Relaxed structures from a DFT study of an ordered alloy with Ga on 1 of 16 C sites in C (Fd-3m); neutral C15Ga cell of symmetry F-43m, in shear on (111) along [11-2]

They can include metastable forms, forms that only their symmetry keeps from distorting, and reference structures, such as a clean host or a free molecule. Many lattices were held, and may come from another functional.

The crystal with its guest (C15Ga), relaxed in r2SCAN with the lattice free:
{"group": "F-43m", "cell": {"a": 7.421}, "sites": [["C", "4b", 0, 0, 0.5], ["C", "16e", 0.1238, 0.1238, 0.6238], ["C", "16e", 0.1383, 0.1383, 0.1383], ["C", "24g", 0.0048, 0.25, 0.25], ["Ga", "4a", 0, 0, 0]]}

The crystal with its guest (C15Ga), relaxed in r2SCAN with its shear strain held at 1.4% and its other strains free:
{"group": "Cm", "cell": {"a": 9.048, "b": 5.252, "c": 5.281, "beta": 125.48}, "sites": [["C", "2a", 0.0001, 0.5, 0.5001], ["C", "2a", 0.005, 0.5, 0.0052], ["C", "2a", 0.3624, 0.5, 0.5856], ["C", "2a", 0.3625, 0.5, 0.1399], ["C", "2a", 0.376, 0, 0.6233], ["C", "2a", 0.3761, 0, 0.1287], ["C", "2a", 0.4949, 0.5, 0.4947], ["C", "4b", 0.1238, 0.2524, 0.6236], ["C", "4b", 0.1381, 0.2767, 0.1385], ["C", "4b", 0.2499, 0.2545, 0.495], ["C", "4b", 0.2501, 0.2544, 0.0049], ["Ga", "2a", 0.4991, 0.5, 0.9983]]}

The crystal with its guest (C15Ga), relaxed in r2SCAN with its shear strain held at 3.5% and its other strains free:
{"group": "Cm", "cell": {"a": 8.988, "b": 5.26, "c": 5.331, "beta": 125.81}, "sites": [["C", "2a", 0.0002, 0.5, 0.5003], ["C", "2a", 0.0053, 0.5, 0.0059], ["C", "2a", 0.3632, 0.5, 0.5859], ["C", "2a", 0.3635, 0.5, 0.1422], ["C", "2a", 0.3757, 0, 0.6226], ["C", "2a", 0.376, 0, 0.1288], ["C", "2a", 0.4947, 0.5, 0.4943], ["C", "4b", 0.1239, 0.2524, 0.6234], ["C", "4b", 0.1377, 0.277, 0.1388], ["C", "4b", 0.2499, 0.2542, 0.4946], ["C", "4b", 0.2503, 0.2538, 0.0053], ["Ga", "2a", 0.4978, 0.5, 0.9959]]}

The crystal with its guest (C15Ga), relaxed in r2SCAN with its shear strain held at 7% and its other strains free:
{"group": "Cm", "cell": {"a": 8.9, "b": 5.273, "c": 5.418, "beta": 126.46}, "sites": [["C", "2a", 0.0005, 0.5, 0.5009], ["C", "2a", 0.0058, 0.5, 0.0072], ["C", "2a", 0.3644, 0.5, 0.5857], ["C", "2a", 0.3649, 0.5, 0.1456], ["C", "2a", 0.3753, 0, 0.6213], ["C", "2a", 0.3759, 0, 0.1292], ["C", "2a", 0.4949, 0.5, 0.4944], ["C", "4b", 0.1241, 0.2523, 0.623], ["C", "4b", 0.1369, 0.2769, 0.1387], ["C", "4b", 0.2498, 0.2538, 0.4939], ["C", "4b", 0.2507, 0.2532, 0.0064], ["Ga", "2a", 0.4952, 0.5, 0.9918]]}

The crystal with its guest (C15Ga), relaxed in r2SCAN with its shear strain held at 10.5% and its other strains free:
{"group": "Cm", "cell": {"a": 8.831, "b": 5.284, "c": 5.511, "beta": 127.23}, "sites": [["C", "2a", 0.0007, 0.5, 0.501], ["C", "2a", 0.0061, 0.5, 0.0082], ["C", "2a", 0.3656, 0.5, 0.5854], ["C", "2a", 0.3663, 0.5, 0.1488], ["C", "2a", 0.3749, 0, 0.6196], ["C", "2a", 0.3757, 0, 0.1296], ["C", "2a", 0.4956, 0.5, 0.4947], ["C", "4b", 0.1244, 0.2524, 0.6227], ["C", "4b", 0.136, 0.2769, 0.1383], ["C", "4b", 0.2499, 0.2534, 0.4932], ["C", "4b", 0.2512, 0.2527, 0.0081], ["Ga", "2a", 0.4922, 0.5, 0.988]]}

The crystal with its guest (C15Ga), relaxed in r2SCAN with its shear strain held at 14% and its other strains free:
{"group": "Cm", "cell": {"a": 8.78, "b": 5.293, "c": 5.609, "beta": 128.11}, "sites": [["C", "2a", 0.001, 0.5, 0.5015], ["C", "2a", 0.0063, 0.5, 0.0093], ["C", "2a", 0.3668, 0.5, 0.5849], ["C", "2a", 0.3676, 0.5, 0.1519], ["C", "2a", 0.3745, 0, 0.6177], ["C", "2a", 0.3754, 0, 0.1303], ["C", "2a", 0.4966, 0.5, 0.4955], ["C", "4b", 0.1248, 0.2524, 0.6223], ["C", "4b", 0.135, 0.2767, 0.1376], ["C", "4b", 0.2501, 0.253, 0.4924], ["C", "4b", 0.2516, 0.2525, 0.01], ["Ga", "2a", 0.4888, 0.5, 0.9841]]}

The crystal with its guest (C15Ga), relaxed in r2SCAN with its shear strain held at 17.5% and its other strains free:
{"group": "Cm", "cell": {"a": 8.747, "b": 5.3, "c": 5.712, "beta": 129.09}, "sites": [["C", "2a", 0.0016, 0.5, 0.502], ["C", "2a", 0.0065, 0.5, 0.0106], ["C", "2a", 0.3678, 0.5, 0.5837], ["C", "2a", 0.3689, 0.5, 0.1546], ["C", "2a", 0.3743, 0, 0.6156], ["C", "2a", 0.3752, 0, 0.1314], ["C", "2a", 0.4978, 0.5, 0.4968], ["C", "4b", 0.1254, 0.2524, 0.6221], ["C", "4b", 0.1337, 0.2762, 0.1365], ["C", "4b", 0.2504, 0.2527, 0.4915], ["C", "4b", 0.2521, 0.2526, 0.0125], ["Ga", "2a", 0.4848, 0.5, 0.9799]]}

The crystal with its guest (C15Ga), relaxed in r2SCAN with its shear strain held at 21% and its other strains free:
{"group": "Cm", "cell": {"a": 8.734, "b": 5.304, "c": 5.822, "beta": 130.12}, "sites": [["C", "2a", 0.0022, 0.5, 0.5019], ["C", "2a", 0.0067, 0.5, 0.012], ["C", "2a", 0.3692, 0.5, 0.5835], ["C", "2a", 0.3698, 0.5, 0.1573], ["C", "2a", 0.3743, 0, 0.6127], ["C", "2a", 0.3749, 0, 0.1325], ["C", "2a", 0.4989, 0.5, 0.4979], ["C", "4b", 0.1263, 0.2524, 0.6219], ["C", "4b", 0.1322, 0.2756, 0.1351], ["C", "4b", 0.2508, 0.2522, 0.4905], ["C", "4b", 0.2526, 0.2524, 0.0156], ["Ga", "2a", 0.4802, 0.5, 0.9759]]}

The crystal with its guest (C15Ga), relaxed in r2SCAN with its shear strain held at 24.07% and its other strains free:
{"group": "Cm", "cell": {"a": 8.726, "b": 5.293, "c": 5.926, "beta": 130.84}, "sites": [["C", "2a", 0.0012, 0, 0.4993], ["C", "2a", 0.003, 0.5, 0.502], ["C", "2a", 0.0067, 0.5, 0.0165], ["C", "2a", 0.3707, 0.5, 0.1608], ["C", "2a", 0.3709, 0.5, 0.582], ["C", "2a", 0.3741, 0, 0.6072], ["C", "2a", 0.3748, 0, 0.135], ["C", "4b", 0.1276, 0.2524, 0.6199], ["C", "4b", 0.1308, 0.2748, 0.1345], ["C", "4b", 0.2513, 0.2516, 0.4889], ["C", "4b", 0.2529, 0.2523, 0.021], ["Ga", "2a", 0.4734, 0.5, 0.9687]]}

The crystal with its guest (C15Ga), relaxed in r2SCAN with its shear strain held at 23.63% and its other strains free:
{"group": "Cm", "cell": {"a": 8.72, "b": 5.294, "c": 5.912, "beta": 130.62}, "sites": [["C", "2a", 0.0007, 0, 0.4988], ["C", "2a", 0.0028, 0.5, 0.5019], ["C", "2a", 0.0071, 0.5, 0.0173], ["C", "2a", 0.3705, 0.5, 0.16], ["C", "2a", 0.3705, 0.5, 0.5823], ["C", "2a", 0.3738, 0, 0.6071], ["C", "2a", 0.3751, 0, 0.1344], ["C", "4b", 0.1271, 0.2524, 0.6189], ["C", "4b", 0.1311, 0.2748, 0.135], ["C", "4b", 0.2512, 0.2516, 0.4893], ["C", "4b", 0.2531, 0.2523, 0.0211], ["Ga", "2a", 0.4745, 0.5, 0.9696]]}

The crystal with its guest (C15Ga), relaxed in r2SCAN with its shear strain held at 22.75% and its other strains free:
{"group": "Cm", "cell": {"a": 8.725, "b": 5.298, "c": 5.881, "beta": 130.48}, "sites": [["C", "2a", 0.0025, 0.5, 0.502], ["C", "2a", 0.0071, 0.5, 0.015], ["C", "2a", 0.3701, 0.5, 0.5828], ["C", "2a", 0.3703, 0.5, 0.1589], ["C", "2a", 0.3739, 0, 0.6094], ["C", "2a", 0.375, 0, 0.1337], ["C", "2a", 0.4999, 0.5, 0.4983], ["C", "4b", 0.1267, 0.2524, 0.6201], ["C", "4b", 0.1316, 0.275, 0.1351], ["C", "4b", 0.251, 0.2519, 0.4897], ["C", "4b", 0.253, 0.2523, 0.019], ["Ga", "2a", 0.4767, 0.5, 0.972]]}

The crystal with its guest (C15Ga), relaxed in PBEsol with the lattice free:
{"group": "F-43m", "cell": {"a": 7.405}, "sites": [["C", "4b", 0, 0, 0.5], ["C", "16e", 0.1239, 0.1239, 0.6239], ["C", "16e", 0.1386, 0.1386, 0.1386], ["C", "24g", 0.0042, 0.25, 0.25], ["Ga", "4a", 0, 0, 0]]}

The crystal with its guest (C15Ga), relaxed in PBEsol with its shear strain held at 1.4% and its other strains free:
{"group": "Cm", "cell": {"a": 9.028, "b": 5.241, "c": 5.269, "beta": 125.48}, "sites": [["C", "2a", 0, 0.5, 0.5001], ["C", "2a", 0.0044, 0.5, 0.0046], ["C", "2a", 0.362, 0.5, 0.5845], ["C", "2a", 0.3621, 0.5, 0.1402], ["C", "2a", 0.3759, 0, 0.6236], ["C", "2a", 0.376, 0, 0.1282], ["C", "2a", 0.4955, 0.5, 0.4953], ["C", "4b", 0.124, 0.2521, 0.6238], ["C", "4b", 0.1385, 0.2774, 0.1389], ["C", "4b", 0.2499, 0.254, 0.4956], ["C", "4b", 0.2501, 0.2539, 0.0043], ["Ga", "2a", 0.4991, 0.5, 0.9983]]}

The crystal with its guest (C15Ga), relaxed in PBEsol with its shear strain held at 3.5% and its other strains free:
{"group": "Cm", "cell": {"a": 8.968, "b": 5.25, "c": 5.318, "beta": 125.83}, "sites": [["C", "2a", 0.0001, 0.5, 0.5002], ["C", "2a", 0.0047, 0.5, 0.0051], ["C", "2a", 0.3628, 0.5, 0.5848], ["C", "2a", 0.363, 0.5, 0.1423], ["C", "2a", 0.3756, 0, 0.623], ["C", "2a", 0.3759, 0, 0.1283], ["C", "2a", 0.4952, 0.5, 0.4949], ["C", "4b", 0.124, 0.2521, 0.6237], ["C", "4b", 0.1382, 0.2776, 0.1392], ["C", "4b", 0.2498, 0.2537, 0.4952], ["C", "4b", 0.2503, 0.2534, 0.0046], ["Ga", "2a", 0.4979, 0.5, 0.996]]}

The crystal with its guest (C15Ga), relaxed in PBEsol with its shear strain held at 7% and its other strains free:
{"group": "Cm", "cell": {"a": 8.881, "b": 5.264, "c": 5.405, "beta": 126.49}, "sites": [["C", "2a", 0.0004, 0.5, 0.5006], ["C", "2a", 0.0049, 0.5, 0.006], ["C", "2a", 0.3639, 0.5, 0.5846], ["C", "2a", 0.3645, 0.5, 0.1457], ["C", "2a", 0.3753, 0, 0.6218], ["C", "2a", 0.3758, 0, 0.1288], ["C", "2a", 0.4955, 0.5, 0.4949], ["C", "4b", 0.1244, 0.2521, 0.6235], ["C", "4b", 0.1376, 0.2777, 0.1393], ["C", "4b", 0.2497, 0.2534, 0.4944], ["C", "4b", 0.2506, 0.2528, 0.0056], ["Ga", "2a", 0.4953, 0.5, 0.992]]}

The crystal with its guest (C15Ga), relaxed in PBEsol with its shear strain held at 10.5% and its other strains free:
{"group": "Cm", "cell": {"a": 8.809, "b": 5.276, "c": 5.496, "beta": 127.27}, "sites": [["C", "2a", 0.0007, 0.5, 0.5011], ["C", "2a", 0.0051, 0.5, 0.0068], ["C", "2a", 0.3651, 0.5, 0.5845], ["C", "2a", 0.3658, 0.5, 0.1488], ["C", "2a", 0.375, 0, 0.6204], ["C", "2a", 0.3757, 0, 0.1294], ["C", "2a", 0.4961, 0.5, 0.4953], ["C", "4b", 0.1247, 0.252, 0.6233], ["C", "4b", 0.1367, 0.2775, 0.1389], ["C", "4b", 0.2498, 0.253, 0.4936], ["C", "4b", 0.2509, 0.2524, 0.007], ["Ga", "2a", 0.4923, 0.5, 0.9883]]}

The crystal with its guest (C15Ga), relaxed in PBEsol with its shear strain held at 14% and its other strains free:
{"group": "Cm", "cell": {"a": 8.755, "b": 5.287, "c": 5.592, "beta": 128.17}, "sites": [["C", "2a", 0.001, 0.5, 0.5016], ["C", "2a", 0.0051, 0.5, 0.0075], ["C", "2a", 0.3663, 0.5, 0.5842], ["C", "2a", 0.3671, 0.5, 0.1517], ["C", "2a", 0.3747, 0, 0.619], ["C", "2a", 0.3756, 0, 0.1302], ["C", "2a", 0.4969, 0.5, 0.4959], ["C", "4b", 0.1253, 0.2522, 0.6232], ["C", "4b", 0.1357, 0.2773, 0.1382], ["C", "4b", 0.2499, 0.2527, 0.4927], ["C", "4b", 0.2512, 0.2522, 0.0086], ["Ga", "2a", 0.489, 0.5, 0.9845]]}

The crystal with its guest (C15Ga), relaxed in PBEsol with its shear strain held at 17.5% and its other strains free:
{"group": "Cm", "cell": {"a": 8.72, "b": 5.297, "c": 5.692, "beta": 129.18}, "sites": [["C", "2a", 0.0014, 0.5, 0.5017], ["C", "2a", 0.0054, 0.5, 0.0084], ["C", "2a", 0.3673, 0.5, 0.5833], ["C", "2a", 0.3681, 0.5, 0.1541], ["C", "2a", 0.3747, 0, 0.6172], ["C", "2a", 0.3755, 0, 0.1309], ["C", "2a", 0.498, 0.5, 0.497], ["C", "4b", 0.1259, 0.2522, 0.6233], ["C", "4b", 0.1346, 0.2767, 0.1372], ["C", "4b", 0.2501, 0.2524, 0.4919], ["C", "4b", 0.2516, 0.252, 0.0109], ["Ga", "2a", 0.4851, 0.5, 0.9808]]}

The crystal with its guest (C15Ga), relaxed in PBEsol with its shear strain held at 21% and its other strains free:
{"group": "Cm", "cell": {"a": 8.706, "b": 5.3, "c": 5.798, "beta": 130.25}, "sites": [["C", "2a", 0.002, 0.5, 0.502], ["C", "2a", 0.0052, 0.5, 0.0093], ["C", "2a", 0.3686, 0.5, 0.5824], ["C", "2a", 0.3692, 0.5, 0.157], ["C", "2a", 0.3748, 0, 0.6149], ["C", "2a", 0.3753, 0, 0.1323], ["C", "2a", 0.4992, 0.5, 0.4982], ["C", "4b", 0.1269, 0.2523, 0.6235], ["C", "4b", 0.1333, 0.2761, 0.136], ["C", "4b", 0.2505, 0.252, 0.4909], ["C", "4b", 0.2519, 0.2519, 0.0134], ["Ga", "2a", 0.4804, 0.5, 0.9765]]}

The crystal with its guest (C15Ga), relaxed in PBEsol with its shear strain held at 25.38% and its other strains free:
{"group": "Cm", "cell": {"a": 8.687, "b": 5.28, "c": 5.946, "beta": 131.2}, "sites": [["C", "2a", 0.0032, 0, 0.5005], ["C", "2a", 0.0035, 0.5, 0.5013], ["C", "2a", 0.0043, 0.5, 0.0165], ["C", "2a", 0.3701, 0.5, 0.1622], ["C", "2a", 0.3718, 0.5, 0.5806], ["C", "2a", 0.375, 0, 0.6064], ["C", "2a", 0.3751, 0, 0.1356], ["C", "4b", 0.1293, 0.2526, 0.6189], ["C", "4b", 0.1313, 0.2748, 0.1363], ["C", "4b", 0.2512, 0.2508, 0.4881], ["C", "4b", 0.2521, 0.2517, 0.0227], ["Ga", "2a", 0.4691, 0.5, 0.9647]]}

The crystal with its guest (C15Ga), relaxed in PBEsol with its shear strain held at 23.15% and its other strains free:
{"group": "Cm", "cell": {"a": 8.703, "b": 5.294, "c": 5.867, "beta": 130.88}, "sites": [["C", "2a", 0.0008, 0, 0.4995], ["C", "2a", 0.0025, 0.5, 0.5021], ["C", "2a", 0.0047, 0.5, 0.01], ["C", "2a", 0.3698, 0.5, 0.1594], ["C", "2a", 0.3698, 0.5, 0.5815], ["C", "2a", 0.3749, 0, 0.6124], ["C", "2a", 0.3755, 0, 0.1341], ["C", "4b", 0.1281, 0.2525, 0.6236], ["C", "4b", 0.1325, 0.2757, 0.1355], ["C", "4b", 0.2508, 0.2515, 0.4895], ["C", "4b", 0.2518, 0.2516, 0.0159], ["Ga", "2a", 0.4757, 0.5, 0.9719]]}

The crystal with its guest (C15Ga), relaxed in PBEsol with its shear strain held at 24.5% and its other strains free:
{"group": "Cm", "cell": {"a": 8.696, "b": 5.289, "c": 5.912, "beta": 131.16}, "sites": [["C", "2a", 0.0019, 0, 0.5], ["C", "2a", 0.0029, 0.5, 0.5019], ["C", "2a", 0.0045, 0.5, 0.0128], ["C", "2a", 0.3701, 0.5, 0.1607], ["C", "2a", 0.3706, 0.5, 0.5809], ["C", "2a", 0.3749, 0, 0.6096], ["C", "2a", 0.3754, 0, 0.135], ["C", "4b", 0.1287, 0.2525, 0.622], ["C", "4b", 0.1319, 0.2754, 0.1357], ["C", "4b", 0.2509, 0.2512, 0.4889], ["C", "4b", 0.2519, 0.2517, 0.0187], ["Ga", "2a", 0.4726, 0.5, 0.9687]]}

The crystal with its guest (C15Ga), relaxed in PBEsol with its shear strain held at 24.04% and its other strains free:
{"group": "Cm", "cell": {"a": 8.697, "b": 5.291, "c": 5.897, "beta": 131.04}, "sites": [["C", "2a", 0.0014, 0, 0.4997], ["C", "2a", 0.0028, 0.5, 0.502], ["C", "2a", 0.0047, 0.5, 0.0122], ["C", "2a", 0.3699, 0.5, 0.1603], ["C", "2a", 0.3704, 0.5, 0.5811], ["C", "2a", 0.3749, 0, 0.6104], ["C", "2a", 0.3755, 0, 0.1346], ["C", "4b", 0.1284, 0.2524, 0.6222], ["C", "4b", 0.1322, 0.2754, 0.1358], ["C", "4b", 0.2508, 0.2513, 0.4891], ["C", "4b", 0.2519, 0.2517, 0.0179], ["Ga", "2a", 0.4737, 0.5, 0.9698]]}

The crystal with its guest (C15Ga), relaxed in RPBE with the lattice free:
{"group": "F-43m", "cell": {"a": 7.487}, "sites": [["C", "4b", 0, 0, 0.5], ["C", "16e", 0.1238, 0.1238, 0.3762], ["C", "16e", 0.1386, 0.1386, 0.8614], ["C", "24g", 0.0048, 0.25, 0.75], ["Ga", "4a", 0, 0, 0]]}

The crystal with its guest (C15Ga), relaxed in RPBE with its shear strain held at 1.4% and its other strains free:
{"group": "Cm", "cell": {"a": 9.129, "b": 5.299, "c": 5.328, "beta": 125.48}, "sites": [["C", "2a", 0.0001, 0.5, 0.5001], ["C", "2a", 0.005, 0.5, 0.0052], ["C", "2a", 0.362, 0.5, 0.5846], ["C", "2a", 0.3622, 0.5, 0.1402], ["C", "2a", 0.376, 0, 0.6233], ["C", "2a", 0.3761, 0, 0.1287], ["C", "2a", 0.4949, 0.5, 0.4947], ["C", "4b", 0.1238, 0.2524, 0.6236], ["C", "4b", 0.1384, 0.2773, 0.1388], ["C", "4b", 0.2499, 0.2545, 0.495], ["C", "4b", 0.2501, 0.2544, 0.005], ["Ga", "2a", 0.4991, 0.5, 0.9983]]}

The crystal with its guest (C15Ga), relaxed in RPBE with its shear strain held at 3.5% and its other strains free:
{"group": "Cm", "cell": {"a": 9.069, "b": 5.306, "c": 5.378, "beta": 125.81}, "sites": [["C", "2a", 0.0002, 0.5, 0.5003], ["C", "2a", 0.0053, 0.5, 0.0059], ["C", "2a", 0.3629, 0.5, 0.5849], ["C", "2a", 0.3631, 0.5, 0.1424], ["C", "2a", 0.3757, 0, 0.6225], ["C", "2a", 0.376, 0, 0.1288], ["C", "2a", 0.4947, 0.5, 0.4944], ["C", "4b", 0.1238, 0.2524, 0.6234], ["C", "4b", 0.1381, 0.2775, 0.1391], ["C", "4b", 0.2499, 0.2542, 0.4947], ["C", "4b", 0.2503, 0.2539, 0.0054], ["Ga", "2a", 0.4977, 0.5, 0.9958]]}

The crystal with its guest (C15Ga), relaxed in RPBE with its shear strain held at 7% and its other strains free:
{"group": "Cm", "cell": {"a": 8.98, "b": 5.319, "c": 5.467, "beta": 126.45}, "sites": [["C", "2a", 0.0005, 0.5, 0.5007], ["C", "2a", 0.0057, 0.5, 0.007], ["C", "2a", 0.364, 0.5, 0.5848], ["C", "2a", 0.3646, 0.5, 0.1459], ["C", "2a", 0.3752, 0, 0.6211], ["C", "2a", 0.3758, 0, 0.1292], ["C", "2a", 0.495, 0.5, 0.4944], ["C", "4b", 0.1241, 0.2523, 0.623], ["C", "4b", 0.1373, 0.2776, 0.1391], ["C", "4b", 0.2498, 0.2538, 0.4939], ["C", "4b", 0.2508, 0.2532, 0.0066], ["Ga", "2a", 0.4951, 0.5, 0.9917]]}

The crystal with its guest (C15Ga), relaxed in RPBE with its shear strain held at 10.5% and its other strains free:
{"group": "Cm", "cell": {"a": 8.909, "b": 5.33, "c": 5.56, "beta": 127.21}, "sites": [["C", "2a", 0.0007, 0.5, 0.5011], ["C", "2a", 0.006, 0.5, 0.0083], ["C", "2a", 0.3652, 0.5, 0.5844], ["C", "2a", 0.366, 0.5, 0.1492], ["C", "2a", 0.3748, 0, 0.6194], ["C", "2a", 0.3756, 0, 0.1296], ["C", "2a", 0.4957, 0.5, 0.4948], ["C", "4b", 0.1244, 0.2524, 0.6226], ["C", "4b", 0.1364, 0.2775, 0.1388], ["C", "4b", 0.2499, 0.2534, 0.4931], ["C", "4b", 0.2512, 0.2528, 0.0082], ["Ga", "2a", 0.4921, 0.5, 0.9877]]}

The crystal with its guest (C15Ga), relaxed in RPBE with its shear strain held at 14% and its other strains free:
{"group": "Cm", "cell": {"a": 8.857, "b": 5.338, "c": 5.659, "beta": 128.08}, "sites": [["C", "2a", 0.0011, 0.5, 0.5015], ["C", "2a", 0.0061, 0.5, 0.0094], ["C", "2a", 0.3664, 0.5, 0.5841], ["C", "2a", 0.3674, 0.5, 0.1521], ["C", "2a", 0.3745, 0, 0.6174], ["C", "2a", 0.3754, 0, 0.1303], ["C", "2a", 0.4966, 0.5, 0.4955], ["C", "4b", 0.1248, 0.2524, 0.6222], ["C", "4b", 0.1354, 0.2773, 0.1382], ["C", "4b", 0.25, 0.253, 0.4922], ["C", "4b", 0.2516, 0.2526, 0.0103], ["Ga", "2a", 0.4887, 0.5, 0.9838]]}

The crystal with its guest (C15Ga), relaxed in RPBE with its shear strain held at 17.5% and its other strains free:
{"group": "Cm", "cell": {"a": 8.823, "b": 5.345, "c": 5.764, "beta": 129.05}, "sites": [["C", "2a", 0.0016, 0.5, 0.502], ["C", "2a", 0.0064, 0.5, 0.0104], ["C", "2a", 0.3676, 0.5, 0.5832], ["C", "2a", 0.3684, 0.5, 0.1549], ["C", "2a", 0.3741, 0, 0.6151], ["C", "2a", 0.3754, 0, 0.1313], ["C", "2a", 0.4977, 0.5, 0.4965], ["C", "4b", 0.1254, 0.2525, 0.6219], ["C", "4b", 0.1342, 0.2767, 0.1372], ["C", "4b", 0.2503, 0.2526, 0.4913], ["C", "4b", 0.2522, 0.2523, 0.013], ["Ga", "2a", 0.4846, 0.5, 0.9797]]}

The crystal with its guest (C15Ga), relaxed in RPBE with its shear strain held at 21% and its other strains free:
{"group": "Cm", "cell": {"a": 8.808, "b": 5.347, "c": 5.874, "beta": 130.06}, "sites": [["C", "2a", 0.0023, 0.5, 0.5022], ["C", "2a", 0.0068, 0.5, 0.0124], ["C", "2a", 0.3688, 0.5, 0.5824], ["C", "2a", 0.3694, 0.5, 0.1575], ["C", "2a", 0.3741, 0, 0.6122], ["C", "2a", 0.3752, 0, 0.1328], ["C", "2a", 0.499, 0.5, 0.4977], ["C", "4b", 0.1262, 0.2525, 0.6214], ["C", "4b", 0.1328, 0.276, 0.1359], ["C", "4b", 0.2508, 0.2522, 0.4902], ["C", "4b", 0.2527, 0.2522, 0.0163], ["Ga", "2a", 0.4798, 0.5, 0.9751]]}

The crystal with its guest (C15Ga), relaxed in RPBE with its shear strain held at 23.19% and its other strains free:
{"group": "Cm", "cell": {"a": 8.785, "b": 5.332, "c": 5.956, "beta": 130.21}, "sites": [["C", "2a", 0.0009, 0, 0.4983], ["C", "2a", 0.0031, 0.5, 0.5017], ["C", "2a", 0.0073, 0.5, 0.0205], ["C", "2a", 0.3699, 0.5, 0.1603], ["C", "2a", 0.37, 0.5, 0.5809], ["C", "2a", 0.3734, 0, 0.6049], ["C", "2a", 0.3752, 0, 0.1346], ["C", "4b", 0.1267, 0.2523, 0.6159], ["C", "4b", 0.1318, 0.2751, 0.137], ["C", "4b", 0.251, 0.2513, 0.4888], ["C", "4b", 0.2535, 0.2523, 0.0238], ["Ga", "2a", 0.474, 0.5, 0.9678]]}

The crystal with its guest (C15Ga), relaxed in RPBE with its shear strain held at 22.75% and its other strains free:
{"group": "Cm", "cell": {"a": 8.792, "b": 5.338, "c": 5.937, "beta": 130.27}, "sites": [["C", "2a", 0.0003, 0, 0.4983], ["C", "2a", 0.0028, 0.5, 0.5019], ["C", "2a", 0.0072, 0.5, 0.0177], ["C", "2a", 0.3696, 0.5, 0.5813], ["C", "2a", 0.3698, 0.5, 0.1595], ["C", "2a", 0.3736, 0, 0.6072], ["C", "2a", 0.3753, 0, 0.1342], ["C", "4b", 0.1267, 0.2524, 0.6181], ["C", "4b", 0.1321, 0.2754, 0.1363], ["C", "4b", 0.2509, 0.2515, 0.4893], ["C", "4b", 0.2532, 0.2523, 0.0212], ["Ga", "2a", 0.4757, 0.5, 0.9702]]}

The crystal with its guest (C15Ga), relaxed in RPBE with its shear strain held at 22.4% and its other strains free:
{"group": "Cm", "cell": {"a": 8.795, "b": 5.341, "c": 5.924, "beta": 130.23}, "sites": [["C", "2a", 0.0027, 0.5, 0.5021], ["C", "2a", 0.0071, 0.5, 0.0165], ["C", "2a", 0.3694, 0.5, 0.5815], ["C", "2a", 0.3697, 0.5, 0.1591], ["C", "2a", 0.3737, 0, 0.6083], ["C", "2a", 0.3753, 0, 0.1339], ["C", "2a", 0.5, 0.5, 0.4981], ["C", "4b", 0.1265, 0.2523, 0.6188], ["C", "4b", 0.1322, 0.2755, 0.1362], ["C", "4b", 0.2509, 0.2517, 0.4895], ["C", "4b", 0.2532, 0.2522, 0.0201], ["Ga", "2a", 0.4765, 0.5, 0.9713]]}

The crystal with its guest (C15Ga), relaxed in RPBE with its shear strain held at 21.94% and its other strains free:
{"group": "Cm", "cell": {"a": 8.798, "b": 5.343, "c": 5.908, "beta": 130.15}, "sites": [["C", "2a", 0.0025, 0.5, 0.5021], ["C", "2a", 0.0071, 0.5, 0.0154], ["C", "2a", 0.3692, 0.5, 0.5817], ["C", "2a", 0.3696, 0.5, 0.1586], ["C", "2a", 0.3737, 0, 0.6094], ["C", "2a", 0.3753, 0, 0.1336], ["C", "2a", 0.4996, 0.5, 0.4979], ["C", "4b", 0.1264, 0.2523, 0.6194], ["C", "4b", 0.1324, 0.2756, 0.1361], ["C", "4b", 0.2508, 0.2518, 0.4898], ["C", "4b", 0.2531, 0.2522, 0.0191], ["Ga", "2a", 0.4776, 0.5, 0.9725]]}

The crystal (C), relaxed in r2SCAN with its shear strain held at 32.37% and its other strains free:
{"group": "C2/m", "cell": {"a": 4.232, "b": 2.542, "c": 2.977, "beta": 133.93}, "sites": [["C", "4i", 0.123, 0.5, 0.8799]]}

The crystal (C), relaxed in r2SCAN with its shear strain held at 30.32% and its other strains free:
{"group": "C2/m", "cell": {"a": 4.236, "b": 2.543, "c": 2.942, "beta": 133.61}, "sites": [["C", "4i", 0.1228, 0.5, 0.8734]]}

The crystal (C), relaxed in PBEsol with its shear strain held at 38.5% and its other strains free:
{"group": "C2/m", "cell": {"a": 4.233, "b": 2.54, "c": 2.942, "beta": 133.67}, "sites": [["C", "4i", 0.249, 0, 0.3691]]}

The crystal (C), relaxed in PBEsol with its shear strain held at 39.38% and its other strains free:
{"group": "C2/m", "cell": {"a": 4.233, "b": 2.538, "c": 2.933, "beta": 133.37}, "sites": [["C", "4i", 0.2493, 0, 0.3691]]}

The crystal (C), relaxed in PBEsol with its shear strain held at 36.75% and its other strains free:
{"group": "C2/m", "cell": {"a": 4.235, "b": 2.544, "c": 2.964, "beta": 134.29}, "sites": [["C", "4i", 0.2481, 0, 0.3687]]}

The crystal (C), relaxed in PBEsol with its shear strain held at 35.88% and its other strains free:
{"group": "C2/m", "cell": {"a": 4.235, "b": 2.545, "c": 2.974, "beta": 134.57}, "sites": [["C", "4i", 0.2483, 0, 0.369]]}

The crystal (C), relaxed in RPBE with its shear strain held at 35% and its other strains free:
{"group": "C2/m", "cell": {"a": 4.284, "b": 2.565, "c": 3.026, "beta": 134.81}, "sites": [["C", "4i", 0.2475, 0.5, 0.6254]]}

The crystal (C), relaxed in RPBE with its shear strain held at 30.23% and its other strains free:
{"group": "C2/m", "cell": {"a": 4.259, "b": 2.566, "c": 2.961, "beta": 133.48}, "sites": [["C", "4i", 0.1228, 0.5, 0.8749]]}
